Relaxed structures from a DFT study of CoCp(CO) adsorbed on Al/Co-terminated CoAl(110)

They can include metastable forms and reference structures, such as a clean host or a free molecule. Learned potentials proposed many of the starting structures, and made any amorphous part.

A slab (Al32C6Co33H5O, net moment 1.5 μB), relaxed in rev-vdW-DF2 with the first 32 atoms held:
77
Lattice="9.8332 0 0 -3.2777 9.2708 0 0 0 22.5" pbc="T T F"
Al 0 0 6
Co 2.458 0 6
Al 4.917 0 6
Co 7.375 0 6
Co -0.819 2.318 6
Al 1.639 2.318 6
Co 4.097 2.318 6
Al 6.555 2.318 6
Al -1.639 4.635 6
Co 0.819 4.635 6
Al 3.278 4.635 6
Co 5.736 4.635 6
Co -2.458 6.953 6
Al 0 6.953 6
Co 2.458 6.953 6
Al 4.917 6.953 6
Co 0.819 1.159 8.007
Al 3.278 1.159 8.007
Co 5.736 1.159 8.007
Al 8.194 1.159 8.007
Al 0 3.477 8.007
Co 2.458 3.477 8.007
Al 4.917 3.477 8.007
Co 7.375 3.477 8.007
Co -0.819 5.794 8.007
Al 1.639 5.794 8.007
Co 4.097 5.794 8.007
Al 6.555 5.794 8.007
Al -1.639 8.112 8.007
Co 0.819 8.112 8.007
Al 3.278 8.112 8.007
Co 5.736 8.112 8.007
Co 2.453 0 9.992
Co -0.817 2.312 9.992
Al 1.636 2.313 10.023
Co 4.087 2.336 10.022
Al 6.554 2.317 10.015
Co 0.842 4.632 10.022
Al 3.28 4.638 10.029
Co 5.727 4.634 10.007
Al 8.193 4.637 10.01
Co 2.461 6.943 10.007
Co -2.46 6.956 9.99
Al 0 6.951 10.015
Al 4.917 6.953 10.011
Al 1.641 9.268 10.01
Co 4.101 9.27 9.991
Al 6.554 9.268 10.017
Co 0.81 1.145 11.938
Co 5.738 1.16 11.932
Co 7.37 3.472 11.934
Co -0.816 5.796 11.933
Co 0.819 8.104 11.935
Co 5.731 8.104 11.934
Co 4.082 5.771 11.978
Al 3.311 1.121 12.078
Al 8.184 1.154 12.132
Co 2.428 3.432 12.08
Al -0.044 3.495 12.079
Al 6.567 5.784 12.101
Al -1.639 8.099 12.132
Al 3.265 8.117 12.103
Al 4.944 3.466 12.214
Al 1.623 5.814 12.217
C 2.191 3.086 13.866
Co 3.292 4.636 13.992
H 4.922 6.963 14.646
O 1.677 2.355 14.66
C 4.347 6.132 15.042
H 5.884 4.497 15.227
H 2.284 7.005 15.269
C 4.863 4.838 15.383
C 2.96 6.163 15.404
C 3.802 4.08 15.947
C 2.625 4.9 15.96
H 3.856 3.045 16.275
H 1.641 4.589 16.302

A slab (Al32C6Co33H5O), relaxed in rev-vdW-DF2 with the first 32 atoms held:
77
Lattice="9.8332 0 0 -3.2777 9.2708 0 0 0 22.5" pbc="T T F"
Al 0 0 6
Co 2.458 0 6
Al 4.917 0 6
Co 7.375 0 6
Co -0.819 2.318 6
Al 1.639 2.318 6
Co 4.097 2.318 6
Al 6.555 2.318 6
Al -1.639 4.635 6
Co 0.819 4.635 6
Al 3.278 4.635 6
Co 5.736 4.635 6
Co -2.458 6.953 6
Al 0 6.953 6
Co 2.458 6.953 6
Al 4.917 6.953 6
Co 0.819 1.159 8.007
Al 3.278 1.159 8.007
Co 5.736 1.159 8.007
Al 8.194 1.159 8.007
Al 0 3.477 8.007
Co 2.458 3.477 8.007
Al 4.917 3.477 8.007
Co 7.375 3.477 8.007
Co -0.819 5.794 8.007
Al 1.639 5.794 8.007
Co 4.097 5.794 8.007
Al 6.555 5.794 8.007
Al -1.639 8.112 8.007
Co 0.819 8.112 8.007
Al 3.278 8.112 8.007
Co 5.736 8.112 8.007
Co -0.809 2.312 9.992
Al 1.644 2.315 10.045
Co 4.088 2.328 10.007
Al 6.566 2.322 10.007
Co 0.832 4.624 10.009
Al 3.275 4.639 10.02
Al 8.186 4.627 9.996
Co 5.716 4.652 10.009
Co 2.461 6.948 9.995
Co 7.367 6.949 10
Al -0.012 6.957 10.023
Al 4.918 6.961 10.02
Al -3.271 9.269 10.016
Co -0.805 9.264 10.012
Al 1.64 9.267 10.018
Co 4.1 9.27 9.997
Co 5.745 1.179 11.918
Co 7.399 3.488 11.938
Co -0.898 5.751 11.921
Co 5.761 8.116 11.944
Co 0.82 1.131 11.952
Co 2.495 3.522 12.044
Co 4.073 5.743 12.043
Al 1.484 5.825 12.044
Co 0.831 8.123 11.982
Al 3.288 1.155 12.109
Al 8.203 1.176 12.127
Al -0.008 3.452 12.112
Al 5.005 3.45 12.083
Al -1.63 8.09 12.133
Al 3.309 8.15 12.075
Al 6.528 5.785 12.156
C 3.058 5.024 13.46
Co 2.654 6.775 13.906
O 2.923 3.912 14.03
H 5.904 0.3 14.714
H 0.371 8.095 14.983
C 2.58 8.541 15.064
C 1.379 7.759 15.211
C 3.681 7.744 15.486
H 4.726 8.042 15.47
C 1.745 6.485 15.735
H 1.071 5.658 15.944
C 3.17 6.471 15.888
H 3.762 5.628 16.236

A slab (Al32C6Co33H5O), relaxed in rev-vdW-DF2 with the first 32 atoms held:
77
Lattice="9.8332 0 0 -3.2777 9.2708 0 0 0 22.5" pbc="T T F"
Al 0 0 6
Co 2.458 0 6
Al 4.917 0 6
Co 7.375 0 6
Co -0.819 2.318 6
Al 1.639 2.318 6
Co 4.097 2.318 6
Al 6.555 2.318 6
Al -1.639 4.635 6
Co 0.819 4.635 6
Al 3.278 4.635 6
Co 5.736 4.635 6
Co -2.458 6.953 6
Al 0 6.953 6
Co 2.458 6.953 6
Al 4.917 6.953 6
Co 0.819 1.159 8.007
Al 3.278 1.159 8.007
Co 5.736 1.159 8.007
Al 8.194 1.159 8.007
Al 0 3.477 8.007
Co 2.458 3.477 8.007
Al 4.917 3.477 8.007
Co 7.375 3.477 8.007
Co -0.819 5.794 8.007
Al 1.639 5.794 8.007
Co 4.097 5.794 8.007
Al 6.555 5.794 8.007
Al -1.639 8.112 8.007
Co 0.819 8.112 8.007
Al 3.278 8.112 8.007
Co 5.736 8.112 8.007
Co 2.457 0.004 9.99
Al 4.922 0.009 10
Al 1.63 2.318 10.035
Co 4.069 2.338 10.017
Al 6.55 2.31 10.001
Co 9.012 2.313 9.999
Al -1.635 4.632 10.035
Co 0.83 4.628 10.007
Al 3.275 4.644 10.034
Co 5.732 4.636 9.99
Co -2.434 6.936 10.014
Al 0.004 6.951 10.035
Co 2.463 6.958 9.997
Al 4.926 6.956 10.014
Co 4.104 9.266 9.989
Al 6.556 9.262 10.014
Co 0.804 1.117 11.94
Co 5.73 1.162 11.925
Co 7.326 3.441 11.924
Co 4.132 5.823 11.939
Co 5.749 8.103 11.949
Co 0.837 8.173 11.923
Co -0.808 5.785 12.019
Al 8.173 1.132 12.137
Al 3.286 1.161 12.104
Al -0.07 3.43 12.079
Co 2.452 3.485 12.092
Al 4.92 3.468 12.103
Al 6.555 5.779 12.113
Al 1.659 5.881 12.07
Al -1.624 8.117 12.113
Al 3.298 8.142 12.137
C 2.665 3.364 13.905
Co 1.082 4.466 13.907
H -1.321 6.12 14.347
O 3.329 2.918 14.791
C -0.494 5.562 14.787
H 1.106 7.13 15.004
H 8.462 3.508 15.07
C -0.537 4.191 15.215
C 0.776 6.109 15.18
C 0.685 3.906 15.881
C 1.496 5.09 15.859
H 0.977 2.948 16.301
H 2.503 5.176 16.259

A slab (Al32C6Co33H5O, net moment 1.3 μB), relaxed in rev-vdW-DF2 with the first 32 atoms held:
77
Lattice="9.8332 0 0 -3.2777 9.2708 0 0 0 22.5" pbc="T T F"
Al 0 0 6
Co 2.458 0 6
Al 4.917 0 6
Co 7.375 0 6
Co -0.819 2.318 6
Al 1.639 2.318 6
Co 4.097 2.318 6
Al 6.555 2.318 6
Al -1.639 4.635 6
Co 0.819 4.635 6
Al 3.278 4.635 6
Co 5.736 4.635 6
Co -2.458 6.953 6
Al 0 6.953 6
Co 2.458 6.953 6
Al 4.917 6.953 6
Co 0.819 1.159 8.007
Al 3.278 1.159 8.007
Co 5.736 1.159 8.007
Al 8.194 1.159 8.007
Al 0 3.477 8.007
Co 2.458 3.477 8.007
Al 4.917 3.477 8.007
Co 7.375 3.477 8.007
Co -0.819 5.794 8.007
Al 1.639 5.794 8.007
Co 4.097 5.794 8.007
Al 6.555 5.794 8.007
Al -1.639 8.112 8.007
Co 0.819 8.112 8.007
Al 3.278 8.112 8.007
Co 5.736 8.112 8.007
Al 4.915 0.003 10.006
Co -0.799 2.317 10.013
Al 1.649 2.326 10.02
Co 4.092 2.324 10.007
Al 6.559 2.318 10.009
Co 0.824 4.625 10.007
Al 3.279 4.639 10.01
Co 5.733 4.637 9.991
Al 8.192 4.631 10.007
Al 4.914 6.947 10.006
Co -2.459 6.959 10.015
Al -0.001 6.951 10.013
Co 2.464 6.954 9.985
Co 4.095 9.267 9.99
Al 6.549 9.264 10.015
Co 2.441 0.004 10.053
Co 5.738 1.159 11.931
Co 7.382 3.473 11.93
Co -0.825 5.764 11.923
Co 4.09 5.794 11.932
Co 0.827 8.127 11.915
Co 5.706 8.093 11.913
Co 0.786 1.143 12.001
Co 2.454 3.478 11.99
Al 8.165 1.164 12.105
Al 4.935 3.475 12.117
Al 1.621 5.818 12.083
Al 6.55 5.773 12.127
Al 3.267 8.111 12.133
Al 3.322 1.174 12.173
Al -0.014 3.473 12.221
Al -1.611 8.032 12.261
C 1.264 0.575 13.657
Co 1.629 2.311 13.995
O -1.9 8.711 14.177
H 2.987 4.794 14.7
C 2.437 3.937 15.079
H 0.306 4.66 15.083
C 1.024 3.872 15.303
H 4.067 2.431 15.465
C 3.014 2.697 15.512
C 0.726 2.596 15.862
C 1.958 1.874 15.995
H -0.263 2.227 16.123
H 2.061 0.855 16.357

A slab (Al32C6Co33H5O), relaxed in rev-vdW-DF2 with the first 32 atoms held:
77
Lattice="9.8332 0 0 -3.2777 9.2708 0 0 0 22.5" pbc="T T F"
Al 0 0 6
Co 2.458 0 6
Al 4.917 0 6
Co 7.375 0 6
Co -0.819 2.318 6
Al 1.639 2.318 6
Co 4.097 2.318 6
Al 6.555 2.318 6
Al -1.639 4.635 6
Co 0.819 4.635 6
Al 3.278 4.635 6
Co 5.736 4.635 6
Co -2.458 6.953 6
Al 0 6.953 6
Co 2.458 6.953 6
Al 4.917 6.953 6
Co 0.819 1.159 8.007
Al 3.278 1.159 8.007
Co 5.736 1.159 8.007
Al 8.194 1.159 8.007
Al 0 3.477 8.007
Co 2.458 3.477 8.007
Al 4.917 3.477 8.007
Co 7.375 3.477 8.007
Co -0.819 5.794 8.007
Al 1.639 5.794 8.007
Co 4.097 5.794 8.007
Al 6.555 5.794 8.007
Al -1.639 8.112 8.007
Co 0.819 8.112 8.007
Al 3.278 8.112 8.007
Co 5.736 8.112 8.007
Al 0.015 0.028 9.972
Co 2.455 0.001 9.998
Co -0.822 2.323 10.001
Al 1.643 2.322 10.018
Co 4.107 2.305 10.01
Al 6.555 2.313 10.02
Al -1.635 4.644 10.01
Co 0.824 4.633 9.997
Al 3.28 4.632 10.03
Co 5.737 4.649 10.031
Al -0.015 6.944 10.002
Co 2.469 6.941 10.023
Al 4.915 6.952 9.995
Co 7.345 6.962 10.024
Al 1.632 9.267 10.025
Co 4.097 9.266 10.001
Co 0.819 1.159 11.93
Co 2.457 3.465 11.948
Co 7.369 3.513 11.921
Co -0.833 5.805 11.946
Co 0.734 8.082 11.923
Co 5.746 8.146 11.928
Co 5.731 1.152 11.982
Co 4.086 5.884 11.99
Al 3.264 1.143 12.138
Al 8.191 1.208 12.102
Al -0.002 3.496 12.13
Al 4.918 3.458 12.086
Al 1.606 5.779 12.134
Al -1.666 8.1 12.142
Al 3.117 8.117 12.114
Al 6.601 5.769 12.271
C 4.872 7.284 13.298
O 5.177 6.096 13.772
Co 4.421 8.958 13.925
H 7.368 2.426 14.825
C 7.501 1.395 15.145
H 5.381 0.635 15.257
H -0.104 1.203 15.324
C 6.444 0.448 15.384
C 8.744 0.755 15.429
C 3.763 8.498 15.814
C 5.188 8.684 15.824
H 3.237 7.577 16.056
H 5.925 7.925 16.074
